Relaxed structures from a DFT study of Al(CH3CH(CH2)CH3)2(CH2CHCH2) adsorbed on Al/Ni-terminated NiAl(110)

They can include metastable forms and reference structures, such as a clean host or a free molecule. Learned potentials proposed many of the starting structures, and made any amorphous part.

A slab (Al57C11H23Ni56), relaxed in rev-vdW-DF2 with the first 56 atoms held:
147
Lattice="14.112 0 0 -4.704 11.6418 0 0 0 25" pbc="T T F"
Ni 0 0 6
Ni 7.056 0 6
Al 4.704 0.832 6
Al 11.76 0.832 6
Ni 2.352 1.663 6
Ni 9.408 1.663 6
Al 0 2.495 6
Al 7.056 2.495 6
Ni 4.704 3.326 6
Ni 11.76 3.326 6
Al 2.352 4.158 6
Al 9.408 4.158 6
Ni 0 4.989 6
Ni 7.056 4.989 6
Al -2.352 5.821 6
Al 4.704 5.821 6
Ni 2.352 6.652 6
Ni 9.408 6.652 6
Al 0 7.484 6
Al 7.056 7.484 6
Ni -2.352 8.316 6
Ni 4.704 8.316 6
Al 2.352 9.147 6
Al 9.408 9.147 6
Ni 0 9.979 6
Ni 7.056 9.979 6
Al -2.352 10.81 6
Al 4.704 10.81 6
Ni 3.528 0 8.037
Ni 10.584 0 8.037
Al 1.176 0.832 8.037
Al 8.232 0.832 8.037
Ni 5.88 1.663 8.037
Ni 12.936 1.663 8.037
Al 3.528 2.495 8.037
Al 10.584 2.495 8.037
Ni 1.176 3.326 8.037
Ni 8.232 3.326 8.037
Al -1.176 4.158 8.037
Al 5.88 4.158 8.037
Ni 3.528 4.989 8.037
Ni 10.584 4.989 8.037
Al 1.176 5.821 8.037
Al 8.232 5.821 8.037
Ni -1.176 6.652 8.037
Ni 5.88 6.652 8.037
Al 3.528 7.484 8.037
Al 10.584 7.484 8.037
Ni 1.176 8.316 8.037
Ni 8.232 8.316 8.037
Al -1.176 9.147 8.037
Al 5.88 9.147 8.037
Ni -3.528 9.979 8.037
Ni 3.528 9.979 8.037
Al 1.176 10.81 8.037
Al 8.232 10.81 8.037
Ni 0.004 0.005 10.034
Ni 2.349 1.651 10.031
Ni 9.403 1.672 10.042
Ni 11.759 3.33 10.036
Ni -0.011 4.984 10.034
Ni 7.067 4.995 10.028
Ni 9.402 6.658 10.046
Ni -2.356 8.314 10.036
Ni 4.69 8.344 10.049
Ni -0.001 9.982 10.041
Ni 7.045 0.015 10.081
Al 4.718 0.845 10.11
Al 11.757 0.836 10.071
Al 0 2.495 10.062
Al 7.037 2.489 10.118
Ni 4.709 3.323 10.067
Al 2.346 4.16 10.063
Al 9.413 4.165 10.063
Al 4.707 5.836 10.06
Al 11.752 5.822 10.066
Ni 2.353 6.658 10.053
Al -0.002 7.485 10.073
Al 7.051 7.49 10.069
Al 9.404 9.148 10.069
Al 2.35 9.155 10.092
Ni 7.045 9.988 10.05
Al -2.356 10.804 10.059
Al 4.694 10.819 10.087
Ni 10.616 0.009 12.015
Ni 12.947 1.673 11.984
Ni 1.153 3.315 11.992
Ni 8.271 3.357 11.99
Ni 3.533 4.998 11.984
Ni 10.585 5.004 11.998
Ni -1.193 6.638 11.988
Ni 5.886 6.671 11.997
Ni 1.158 8.274 12.02
Ni 8.224 8.325 11.999
Ni -3.526 9.976 11.992
Ni -1.209 11.612 11.984
Al 3.477 2.505 12.123
Al 5.898 4.209 12.123
Ni 3.514 10.014 12.104
Al 1.169 0.826 12.21
Al 8.251 0.84 12.151
Ni 5.841 1.664 12.231
Al 10.598 2.515 12.185
Al -1.185 4.158 12.206
Al 1.169 5.785 12.161
Al 8.233 5.835 12.209
Al 3.544 7.494 12.178
Al 10.579 7.49 12.203
Al -1.195 9.135 12.179
Al 5.867 9.146 12.184
Al 1.165 10.778 12.153
Al 8.26 10.811 12.161
H 1.146 8.007 14.081
H 6.32 11.607 14.121
C 5.503 1.849 14.317
H 5.312 2.925 14.434
H 4.64 1.246 14.622
Al 3.457 10.201 14.643
H 7.561 2.179 14.811
C 6.747 1.444 14.879
C 1.223 8.051 15.209
H 5.761 9.364 15.238
H 0.059 9.909 15.178
C 6.261 11.464 15.238
H 1.844 5.958 15.318
H 8.042 10.196 15.255
H 13.094 0.296 15.446
H 9.559 1.495 15.366
H 0.074 6.194 15.38
H 3.36 7.828 15.412
C 7.006 0.24 15.541
H -0.907 8.448 15.451
C 2.595 8.622 15.546
C 5.274 10.329 15.494
H 11.257 1.952 15.607
C 1.044 6.613 15.7
C 0.061 8.925 15.674
C 7.68 11.134 15.706
C 10.512 1.165 15.807
H 1.426 11.305 15.852
H 7.813 0.285 16.283
H 2.632 8.876 16.626
H 5.074 10.26 16.585
H 1.083 6.576 16.802
H 0.109 9.093 16.764
H 7.701 11.003 16.801
H 10.377 1.102 16.9

A slab (Al57C11H23Ni56), relaxed in rev-vdW-DF2 with the first 56 atoms held:
147
Lattice="14.112 0 0 -4.704 11.6418 0 0 0 25" pbc="T T F"
Ni 0 0 6
Ni 7.056 0 6
Al 4.704 0.832 6
Al 11.76 0.832 6
Ni 2.352 1.663 6
Ni 9.408 1.663 6
Al 0 2.495 6
Al 7.056 2.495 6
Ni 4.704 3.326 6
Ni 11.76 3.326 6
Al 2.352 4.158 6
Al 9.408 4.158 6
Ni 0 4.989 6
Ni 7.056 4.989 6
Al -2.352 5.821 6
Al 4.704 5.821 6
Ni 2.352 6.652 6
Ni 9.408 6.652 6
Al 0 7.484 6
Al 7.056 7.484 6
Ni -2.352 8.316 6
Ni 4.704 8.316 6
Al 2.352 9.147 6
Al 9.408 9.147 6
Ni 0 9.979 6
Ni 7.056 9.979 6
Al -2.352 10.81 6
Al 4.704 10.81 6
Ni 3.528 0 8.037
Ni 10.584 0 8.037
Al 1.176 0.832 8.037
Al 8.232 0.832 8.037
Ni 5.88 1.663 8.037
Ni 12.936 1.663 8.037
Al 3.528 2.495 8.037
Al 10.584 2.495 8.037
Ni 1.176 3.326 8.037
Ni 8.232 3.326 8.037
Al -1.176 4.158 8.037
Al 5.88 4.158 8.037
Ni 3.528 4.989 8.037
Ni 10.584 4.989 8.037
Al 1.176 5.821 8.037
Al 8.232 5.821 8.037
Ni -1.176 6.652 8.037
Ni 5.88 6.652 8.037
Al 3.528 7.484 8.037
Al 10.584 7.484 8.037
Ni 1.176 8.316 8.037
Ni 8.232 8.316 8.037
Al -1.176 9.147 8.037
Al 5.88 9.147 8.037
Ni -3.528 9.979 8.037
Ni 3.528 9.979 8.037
Al 1.176 10.81 8.037
Al 8.232 10.81 8.037
Ni 0.004 0.005 10.042
Al 11.761 0.83 10.044
Ni 2.357 1.671 10.04
Al 7.034 2.473 10.03
Ni 4.699 3.328 10.046
Ni 0.009 5.003 10.02
Ni 7.043 4.973 10.019
Ni 2.356 6.649 10.048
Ni -2.331 8.321 10.03
Ni 4.697 8.31 10.046
Ni 0 9.978 10.043
Ni 7.053 9.977 10.034
Ni 2.349 11.626 10.032
Al 4.7 0.828 10.068
Ni 9.423 1.675 10.082
Al -0.006 2.499 10.068
Al 2.353 4.16 10.069
Al 9.416 4.173 10.128
Al 4.702 5.821 10.074
Al 11.756 5.811 10.107
Ni 9.428 6.64 10.078
Al 0.018 7.493 10.054
Al 7.053 7.478 10.059
Al 2.354 9.143 10.073
Al 9.417 9.146 10.06
Al -2.345 10.815 10.067
Al 4.705 10.807 10.082
Ni 11.71 3.325 10.161
Ni 8.121 3.276 11.935
Ni 3.536 0.004 11.999
Ni 10.66 0.006 12.016
Ni 12.909 1.621 11.982
Ni 5.872 1.657 11.989
Ni 1.198 3.322 11.993
Ni 3.526 4.987 11.997
Ni -1.111 6.699 11.969
Ni 5.871 6.655 12
Ni 1.182 8.315 12.002
Ni 8.235 8.296 11.971
Ni -3.506 9.998 11.993
Ni 3.518 9.957 12.009
Al 8.218 0.8 12.134
Al -1.112 4.163 12.11
Al 8.192 5.811 12.122
Al 10.605 7.54 12.123
Al 1.186 0.839 12.177
Al 3.532 2.491 12.208
Al 5.855 4.161 12.216
Ni 10.604 5.038 12.233
Al 1.187 5.817 12.217
Al 3.527 7.474 12.209
Al 5.894 9.141 12.171
Al -1.165 9.159 12.214
Al 1.172 10.807 12.197
Al 8.257 10.764 12.15
Al 10.53 2.476 12.301
C 10.967 4.293 14.227
C 10.218 5.491 14.236
Al 11.407 0.827 14.31
H 4.029 10.5 14.321
C 10.368 2.946 14.416
H 9.269 2.997 14.481
H 12.035 4.373 14.473
H 10.725 6.411 14.541
H 9.171 5.438 14.554
H 13.88 0.457 14.819
H -0.514 2.179 14.865
H 8.089 1.161 15.014
C 13.175 1.216 15.212
H 10.72 2.539 15.387
C 4.208 10.803 15.38
H 6.323 10.346 15.495
C 5.666 11.242 15.518
H 2.194 11.627 15.606
C 7.949 0.304 15.696
H 4.552 8.73 15.971
H 2.85 9.246 16.096
C 3.894 9.573 16.237
H 10.514 0.03 16.531
H 8.106 0.672 16.724
H 1.185 0.408 16.773
C 13.247 1.165 16.754
H 1.06 2.177 16.896
H 12.759 3.271 17.036
H 12.831 0.199 17.096
C 0.598 1.227 17.214
H 11.36 2.183 17.25
H 4.043 9.791 17.307
C 12.443 2.285 17.42
H 0.681 1.158 18.31
H 12.597 2.29 18.51

A slab (Al57C11H23Ni56), relaxed in rev-vdW-DF2 with the first 56 atoms held:
147
Lattice="14.112 0 0 -4.704 11.6418 0 0 0 25" pbc="T T F"
Ni 0 0 6
Ni 7.056 0 6
Al 4.704 0.832 6
Al 11.76 0.832 6
Ni 2.352 1.663 6
Ni 9.408 1.663 6
Al 0 2.495 6
Al 7.056 2.495 6
Ni 4.704 3.326 6
Ni 11.76 3.326 6
Al 2.352 4.158 6
Al 9.408 4.158 6
Ni 0 4.989 6
Ni 7.056 4.989 6
Al -2.352 5.821 6
Al 4.704 5.821 6
Ni 2.352 6.652 6
Ni 9.408 6.652 6
Al 0 7.484 6
Al 7.056 7.484 6
Ni -2.352 8.316 6
Ni 4.704 8.316 6
Al 2.352 9.147 6
Al 9.408 9.147 6
Ni 0 9.979 6
Ni 7.056 9.979 6
Al -2.352 10.81 6
Al 4.704 10.81 6
Ni 3.528 0 8.037
Ni 10.584 0 8.037
Al 1.176 0.832 8.037
Al 8.232 0.832 8.037
Ni 5.88 1.663 8.037
Ni 12.936 1.663 8.037
Al 3.528 2.495 8.037
Al 10.584 2.495 8.037
Ni 1.176 3.326 8.037
Ni 8.232 3.326 8.037
Al -1.176 4.158 8.037
Al 5.88 4.158 8.037
Ni 3.528 4.989 8.037
Ni 10.584 4.989 8.037
Al 1.176 5.821 8.037
Al 8.232 5.821 8.037
Ni -1.176 6.652 8.037
Ni 5.88 6.652 8.037
Al 3.528 7.484 8.037
Al 10.584 7.484 8.037
Ni 1.176 8.316 8.037
Ni 8.232 8.316 8.037
Al -1.176 9.147 8.037
Al 5.88 9.147 8.037
Ni -3.528 9.979 8.037
Ni 3.528 9.979 8.037
Al 1.176 10.81 8.037
Al 8.232 10.81 8.037
Ni 7.06 0.008 10.028
Ni 9.408 1.664 10.039
Ni 4.718 3.325 10.035
Ni 11.751 3.32 10.046
Ni -0.005 4.977 10.04
Ni 7.054 4.988 10.044
Ni 9.406 6.644 10.033
Ni 2.36 6.672 10.034
Ni 4.713 8.322 10.05
Al 9.398 9.128 10.037
Ni 7.057 9.977 10.036
Ni 9.393 11.627 10.013
Al 4.691 0.811 10.109
Al 11.754 0.828 10.064
Ni 2.369 1.666 10.061
Al -0.01 2.494 10.059
Al 7.065 2.499 10.06
Al 2.358 4.168 10.058
Al 9.404 4.155 10.07
Al 4.712 5.821 10.066
Al 11.749 5.815 10.054
Al 0.005 7.473 10.075
Al 7.058 7.479 10.069
Ni -2.325 8.337 10.114
Al 2.362 9.16 10.056
Al -2.329 10.826 10.136
Al 4.709 10.815 10.066
Ni -0.036 9.949 10.166
Ni -3.631 9.942 11.939
Ni 10.585 0.003 11.993
Ni 5.926 1.686 11.981
Ni 12.9 1.66 11.992
Ni 1.179 3.332 11.979
Ni 8.232 3.331 12
Ni 3.548 4.996 11.989
Ni 10.583 4.971 11.995
Ni -1.199 6.589 11.967
Ni 5.89 6.653 11.999
Ni 1.231 8.29 12.022
Ni 8.239 8.309 11.991
Ni 3.583 9.983 12.002
Al 1.1 0.857 12.072
Al 3.542 2.558 12.139
Al 1.196 5.809 12.147
Al 1.231 10.811 12.107
Ni 3.504 0.113 12.249
Al 8.245 0.841 12.195
Al 10.569 2.49 12.208
Al -1.177 4.133 12.197
Al 5.89 4.166 12.209
Al 8.236 5.819 12.201
Al 10.566 7.449 12.17
Al 3.545 7.466 12.166
Al 5.914 9.141 12.181
Al 8.205 10.812 12.205
Al -1.134 9.066 12.369
H 3.705 9.894 14.205
C 3.651 0.48 14.334
C -1.876 10.991 14.263
H -2.96 11.147 14.323
Al 1.176 8.136 14.386
C -1.433 9.59 14.381
H 4.693 0.381 14.644
H 3.191 1.436 14.599
H -0.799 6.645 14.825
H -2.221 8.931 14.772
H 0.645 5.673 15.02
H -0.553 9.523 15.045
C 0.203 6.652 15.303
H 4.019 7.639 15.262
C 3.527 9.779 15.309
H 1.507 10.528 15.267
C 2.021 9.575 15.501
H 8.193 0.303 15.577
H 5.412 8.7 15.561
H 5.109 11.224 15.745
C 4.337 8.569 15.768
C 4.038 11.067 15.956
H 1.804 9.373 16.569
C 0.07 6.713 16.834
H -2.022 6.077 16.872
H 4.22 8.411 16.853
H -0.849 4.752 17.046
H 3.905 11.034 17.049
H -0.189 7.749 17.131
H 2.215 6.996 17.181
H 1.67 5.307 17.255
C -1.058 5.798 17.325
C 1.392 6.344 17.509
H -1.168 5.843 18.42
H 1.32 6.414 18.605

A slab (Al57C11H23Ni56), relaxed in rev-vdW-DF2 with the first 56 atoms held:
147
Lattice="14.112 0 0 -4.704 11.6418 0 0 0 25" pbc="T T F"
Ni 0 0 6
Ni 7.056 0 6
Al 4.704 0.832 6
Al 11.76 0.832 6
Ni 2.352 1.663 6
Ni 9.408 1.663 6
Al 0 2.495 6
Al 7.056 2.495 6
Ni 4.704 3.326 6
Ni 11.76 3.326 6
Al 2.352 4.158 6
Al 9.408 4.158 6
Ni 0 4.989 6
Ni 7.056 4.989 6
Al -2.352 5.821 6
Al 4.704 5.821 6
Ni 2.352 6.652 6
Ni 9.408 6.652 6
Al 0 7.484 6
Al 7.056 7.484 6
Ni -2.352 8.316 6
Ni 4.704 8.316 6
Al 2.352 9.147 6
Al 9.408 9.147 6
Ni 0 9.979 6
Ni 7.056 9.979 6
Al -2.352 10.81 6
Al 4.704 10.81 6
Ni 3.528 0 8.037
Ni 10.584 0 8.037
Al 1.176 0.832 8.037
Al 8.232 0.832 8.037
Ni 5.88 1.663 8.037
Ni 12.936 1.663 8.037
Al 3.528 2.495 8.037
Al 10.584 2.495 8.037
Ni 1.176 3.326 8.037
Ni 8.232 3.326 8.037
Al -1.176 4.158 8.037
Al 5.88 4.158 8.037
Ni 3.528 4.989 8.037
Ni 10.584 4.989 8.037
Al 1.176 5.821 8.037
Al 8.232 5.821 8.037
Ni -1.176 6.652 8.037
Ni 5.88 6.652 8.037
Al 3.528 7.484 8.037
Al 10.584 7.484 8.037
Ni 1.176 8.316 8.037
Ni 8.232 8.316 8.037
Al -1.176 9.147 8.037
Al 5.88 9.147 8.037
Ni -3.528 9.979 8.037
Ni 3.528 9.979 8.037
Al 1.176 10.81 8.037
Al 8.232 10.81 8.037
Ni 7.061 0.007 10.029
Ni 9.409 1.664 10.038
Ni 4.719 3.324 10.035
Ni 11.752 3.319 10.046
Ni -0.005 4.976 10.04
Ni 7.055 4.988 10.044
Ni 9.407 6.643 10.032
Ni 2.361 6.671 10.034
Ni 4.713 8.321 10.05
Al 9.398 9.127 10.036
Ni 7.058 9.976 10.036
Ni 9.394 11.626 10.013
Al 4.692 0.81 10.109
Al 11.755 0.828 10.064
Ni 2.37 1.665 10.06
Al -0.009 2.493 10.059
Al 7.065 2.499 10.06
Al 2.359 4.167 10.058
Al 9.405 4.154 10.07
Al 4.712 5.82 10.066
Al 11.749 5.814 10.053
Al 0.006 7.473 10.076
Al 7.059 7.479 10.069
Ni -2.324 8.337 10.114
Al 2.362 9.16 10.056
Al -2.328 10.825 10.138
Al 4.709 10.814 10.066
Ni -0.035 9.948 10.167
Ni -3.632 9.94 11.938
Ni 10.586 0.003 11.993
Ni 5.928 1.687 11.981
Ni 12.902 1.659 11.992
Ni 1.179 3.33 11.98
Ni 8.233 3.331 12
Ni 3.548 4.995 11.989
Ni 10.584 4.969 11.995
Ni -1.199 6.587 11.967
Ni 5.891 6.652 11.999
Ni 1.236 8.29 12.025
Ni 8.239 8.308 11.991
Ni 3.583 9.984 12.003
Al 1.103 0.855 12.074
Al 3.543 2.558 12.138
Al 1.195 5.807 12.145
Al 1.231 10.812 12.107
Al 8.246 0.842 12.194
Al 10.57 2.489 12.208
Al -1.176 4.131 12.198
Al 5.891 4.166 12.209
Al 8.237 5.818 12.201
Al 10.566 7.447 12.169
Al 3.548 7.465 12.165
Al 5.915 9.141 12.18
Al 8.205 10.811 12.206
Ni 3.509 0.114 12.252
Al -1.132 9.06 12.371
H 3.711 9.944 14.199
C 3.668 0.475 14.338
C -1.869 10.995 14.27
H -2.952 11.161 14.333
Al 1.245 8.105 14.389
C -1.439 9.59 14.377
H 4.711 0.366 14.643
H 3.218 1.437 14.605
H -2.228 8.936 14.77
H 0.665 5.634 14.946
H -0.751 6.663 14.907
H -0.548 9.506 15.023
H 4.147 7.708 15.247
C 0.284 6.613 15.305
C 3.553 9.821 15.305
H 1.502 10.482 15.32
H 5.491 8.833 15.529
C 2.062 9.547 15.521
H 8.127 0.341 15.574
H 5.075 11.334 15.72
C 4.427 8.651 15.751
C 4.015 11.131 15.945
H 1.875 9.31 16.587
C 0.273 6.601 16.842
H 4.333 8.487 16.837
H -0.622 4.627 17.039
H -1.808 5.951 17.012
H 2.438 6.882 17.036
H 3.898 11.092 17.04
H 1.906 5.187 17.058
H 0.039 7.621 17.207
C -0.812 5.659 17.378
C 1.646 6.206 17.39
H -0.839 5.656 18.479
H 1.66 6.215 18.491

A slab (Al57C11H23Ni56), relaxed in rev-vdW-DF2 with the first 56 atoms held:
147
Lattice="14.112 0 0 -4.704 11.6418 0 0 0 25" pbc="T T F"
Ni 0 0 6
Ni 7.056 0 6
Al 4.704 0.832 6
Al 11.76 0.832 6
Ni 2.352 1.663 6
Ni 9.408 1.663 6
Al 0 2.495 6
Al 7.056 2.495 6
Ni 4.704 3.326 6
Ni 11.76 3.326 6
Al 2.352 4.158 6
Al 9.408 4.158 6
Ni 0 4.989 6
Ni 7.056 4.989 6
Al -2.352 5.821 6
Al 4.704 5.821 6
Ni 2.352 6.652 6
Ni 9.408 6.652 6
Al 0 7.484 6
Al 7.056 7.484 6
Ni -2.352 8.316 6
Ni 4.704 8.316 6
Al 2.352 9.147 6
Al 9.408 9.147 6
Ni 0 9.979 6
Ni 7.056 9.979 6
Al -2.352 10.81 6
Al 4.704 10.81 6
Ni 3.528 0 8.037
Ni 10.584 0 8.037
Al 1.176 0.832 8.037
Al 8.232 0.832 8.037
Ni 5.88 1.663 8.037
Ni 12.936 1.663 8.037
Al 3.528 2.495 8.037
Al 10.584 2.495 8.037
Ni 1.176 3.326 8.037
Ni 8.232 3.326 8.037
Al -1.176 4.158 8.037
Al 5.88 4.158 8.037
Ni 3.528 4.989 8.037
Ni 10.584 4.989 8.037
Al 1.176 5.821 8.037
Al 8.232 5.821 8.037
Ni -1.176 6.652 8.037
Ni 5.88 6.652 8.037
Al 3.528 7.484 8.037
Al 10.584 7.484 8.037
Ni 1.176 8.316 8.037
Ni 8.232 8.316 8.037
Al -1.176 9.147 8.037
Al 5.88 9.147 8.037
Ni -3.528 9.979 8.037
Ni 3.528 9.979 8.037
Al 1.176 10.81 8.037
Al 8.232 10.81 8.037
Ni 7.04 0.016 10.043
Ni 9.402 1.667 10.046
Ni 4.707 3.305 10.047
Ni 11.754 3.323 10.046
Ni -0.003 4.985 10.044
Ni 7.062 4.987 10.047
Ni 2.361 6.655 10.039
Ni 9.405 6.662 10.038
Ni 4.712 8.317 10.041
Ni -0.003 9.996 10.046
Ni 7.059 9.968 10.029
Al 4.675 0.811 10.108
Al 11.756 0.831 10.058
Ni 2.362 1.642 10.055
Al -0.005 2.497 10.059
Al 7.06 2.502 10.062
Al 2.351 4.158 10.06
Al 9.41 4.163 10.076
Al 4.71 5.816 10.064
Al 11.758 5.82 10.063
Al 0.007 7.473 10.055
Al 7.051 7.475 10.059
Ni -2.362 8.335 10.059
Al 2.359 9.146 10.051
Al 9.427 9.16 10.111
Al 4.703 10.813 10.059
Ni -4.681 11.619 10.076
Al -2.341 10.812 10.165
Ni 10.552 0.009 11.986
Ni 5.878 1.665 12.009
Ni 12.908 1.671 11.987
Ni 1.176 3.347 11.991
Ni 8.233 3.331 12.003
Ni 3.535 5.007 11.982
Ni 10.587 4.989 12.006
Ni -1.18 6.631 11.989
Ni 5.88 6.644 11.998
Ni 1.218 8.303 11.978
Ni 8.184 8.291 11.975
Ni 3.546 9.97 11.975
Al 1.129 0.901 12.112
Al 3.509 2.53 12.142
Al 10.583 7.464 12.146
Al -1.097 9.077 12.077
Al 1.225 10.782 12.142
Al 8.161 10.828 12.125
Al 8.218 0.837 12.188
Al 10.573 2.498 12.202
Al -1.177 4.153 12.202
Al 5.884 4.156 12.182
Al 1.178 5.825 12.191
Al 8.236 5.818 12.209
Al 3.544 7.484 12.204
Al 5.875 9.147 12.208
Ni -3.553 9.992 12.259
Ni -1.136 11.62 12.344
Al 4.994 1.124 14.242
C -3.022 10.814 14.202
C -3.605 9.526 14.28
C -1.567 11.063 14.288
H 1.035 0.026 14.452
H 8.079 0.291 14.513
H 4.19 3.573 14.623
H -2.966 8.692 14.589
H 9.467 9.437 14.599
H -1.02 10.159 14.6
H 1.366 10.5 15.011
H 3.288 0.179 15.084
H 2.066 2.098 15.169
C 4.161 2.669 15.261
H 2.124 4.56 15.281
C 1.434 11.547 15.365
C 7.614 0.282 15.529
H 7.357 2.456 15.466
C 2.761 2.567 15.898
H 3.597 9.88 15.855
C 7.798 1.681 16.115
H 4.904 2.872 16.061
H 8.864 1.925 16.239
C 2.195 3.959 16.201
C 3.687 10.872 16.325
H 4.758 11.126 16.385
H 0.954 11.554 16.366
H 1.19 3.897 16.649
H 2.852 4.496 16.905
H 3.191 0.711 17.015
H 7.316 1.755 17.104
C 2.776 1.719 17.174
H 3.295 10.798 17.353
H 1.762 1.601 17.588
H 3.399 2.207 17.941
